Relaxed surfaces of Pt7Ga (Fm-3m)

Miller indices refer to the conventional cell with roughly a = 7.9 Å. A slab's termination, or an adsorbate's site, needn't be the most stable one. Unless it was free, the lattice is the bulk crystal's, which may come from another functional.

A (111) slab (3 Ga and 21 Pt atoms), relaxed in r2SCAN with the first 8 atoms held:
24
Lattice="5.5541 0 0 -2.777 4.81 0 0 0 25.5572" pbc="T T F"
Pt 1.389 0.802 11.645
Pt 4.166 0.802 11.645
Pt 0 3.207 11.645
Pt 2.777 3.207 11.645
Ga 0 0 13.912
Pt 2.777 0 13.912
Pt -1.389 2.405 13.912
Pt 1.389 2.405 13.912
Pt 0 0 7.119
Pt 2.777 0.016 7.131
Pt 1.402 2.397 7.131
Pt 4.152 2.397 7.131
Ga 2.777 1.603 9.293
Pt 0 1.606 9.399
Pt -1.386 4.007 9.399
Pt 1.386 4.007 9.399
Pt 0 1.606 16.169
Pt 2.777 1.603 16.179
Pt -1.387 4.007 16.169
Pt 1.387 4.007 16.169
Pt 1.391 0.803 18.438
Pt 4.164 0.803 18.438
Pt 2.777 3.204 18.438
Ga 0 3.207 18.493

A (331) slab (6 Ga and 42 Pt atoms), relaxed in r2SCAN with the first 16 atoms held:
48
Lattice="5.5541 0 0 2.777 12.1048 0 0 0 24.1309" pbc="T T F"
Pt 1.389 2.867 10.714
Pt 4.166 2.867 10.714
Pt 2.777 8.919 10.714
Pt 5.554 8.919 10.714
Pt 2.777 5.097 11.615
Ga 5.554 5.097 11.615
Pt 4.166 11.149 11.615
Pt 6.943 11.149 11.615
Pt 2.777 1.274 12.516
Pt 5.554 1.274 12.516
Pt 4.166 7.327 12.516
Pt 6.943 7.327 12.516
Pt 1.389 3.504 13.417
Pt 4.166 3.504 13.417
Ga 2.777 9.556 13.417
Pt 5.554 9.556 13.417
Pt 5.554 0.157 7.34
Pt 4.131 6.265 7.273
Pt 6.977 6.265 7.272
Pt 2.777 0.154 7.536
Ga 2.777 8.379 7.864
Pt 1.377 2.352 7.986
Pt 4.177 2.352 7.985
Pt 5.555 8.343 7.983
Pt 2.777 4.461 8.793
Pt 4.129 10.397 8.808
Pt 6.98 10.397 8.808
Pt 5.554 4.487 8.863
Pt 5.554 0.635 9.901
Ga 2.777 0.697 9.942
Pt 4.173 6.658 9.893
Pt 6.936 6.658 9.892
Pt 2.777 5.739 14.281
Pt 5.554 5.732 14.275
Pt 4.168 11.817 14.255
Pt 6.942 11.816 14.254
Pt 5.554 1.972 15.268
Pt 4.192 7.95 15.304
Pt 6.916 7.95 15.304
Pt 2.778 10.118 16
Pt 1.369 4.144 16.113
Pt 4.185 4.145 16.112
Pt 5.555 10.16 16.117
Pt 1.382 0.226 16.838
Pt 4.175 0.226 16.837
Ga 2.778 2.252 16.839
Pt 2.777 6.301 16.921
Ga 5.555 6.29 16.896

A (110) slab (4 Ga and 28 Pt atoms), relaxed in r2SCAN with the first 12 atoms held:
32
Lattice="5.5541 0 0 0 7.8546 0 0 0 25.3281" pbc="T T F"
Pt 1.389 1.964 11.276
Pt 4.166 1.964 11.276
Pt 1.389 5.891 11.276
Pt 4.166 5.891 11.276
Pt 0 0 12.664
Pt 2.777 0 12.664
Ga 0 3.927 12.664
Pt 2.777 3.927 12.664
Pt 1.389 1.964 14.053
Pt 4.166 1.964 14.053
Pt 1.389 5.891 14.053
Pt 4.166 5.891 14.053
Pt 0 0 7.354
Pt 2.777 0 7.493
Pt 1.381 2.024 8.501
Pt 4.174 2.024 8.501
Pt 1.381 5.831 8.501
Pt 4.174 5.831 8.501
Pt 2.777 3.927 9.778
Pt 0 3.927 9.85
Pt 0 0 9.981
Ga 2.777 0 9.976
Pt 0 3.927 15.381
Pt 2.777 3.927 15.365
Pt 0 0 15.506
Pt 1.366 1.973 16.811
Pt 4.188 1.973 16.811
Pt 1.366 5.881 16.811
Pt 4.188 5.881 16.811
Ga 2.777 0 17.212
Ga 0 3.927 18.048
Pt 2.777 3.927 18.054

A (211) slab (7 Ga and 49 Pt atoms), relaxed in r2SCAN with the first 24 atoms held:
56
Lattice="5.5541 0 0 0 13.6046 0 0 0 24.6416" pbc="T T F"
Pt 0 4.535 10.317
Pt 2.777 4.535 10.317
Ga 0 11.337 10.317
Pt 2.777 11.337 10.317
Pt 1.389 2.267 11.118
Pt 4.166 2.267 11.118
Pt 1.389 9.07 11.118
Pt 4.166 9.07 11.118
Pt 0 0 11.92
Pt 2.777 0 11.92
Pt 0 6.802 11.92
Ga 2.777 6.802 11.92
Pt 1.389 4.535 12.722
Pt 4.166 4.535 12.722
Pt 1.389 11.337 12.722
Pt 4.166 11.337 12.722
Ga 0 2.267 13.523
Pt 2.777 2.267 13.523
Pt 0 9.07 13.523
Pt 2.777 9.07 13.523
Pt 1.389 0 14.325
Pt 4.166 0 14.325
Pt 1.389 6.802 14.325
Pt 4.166 6.802 14.325
Ga 0 6.682 7.245
Pt 2.777 6.637 7.282
Pt 0 13.477 7.308
Pt 2.777 13.55 7.3
Ga 2.777 2.361 7.514
Pt 1.37 4.41 7.925
Pt 4.184 4.41 7.925
Pt 1.354 11.242 7.978
Pt 4.2 11.242 7.978
Pt 0 8.96 8.546
Pt 0 2.21 8.645
Pt 2.777 9.064 8.583
Pt 1.395 0.023 9.599
Pt 4.159 0.023 9.599
Pt 1.39 6.818 9.558
Pt 4.164 6.818 9.558
Pt 0 4.47 15.032
Pt 0 11.295 15.033
Pt 2.777 4.52 15.103
Ga 2.777 11.234 15.056
Pt 1.377 2.311 16.033
Pt 4.177 2.311 16.033
Pt 1.368 9.04 16.04
Pt 4.186 9.04 16.04
Pt 0 0.123 16.726
Pt 2.777 6.898 16.747
Pt 2.777 0.151 16.752
Ga 0 6.953 16.855
Pt 1.431 11.494 17.228
Pt 4.123 11.494 17.228
Pt 1.34 4.77 17.356
Pt 4.214 4.77 17.356
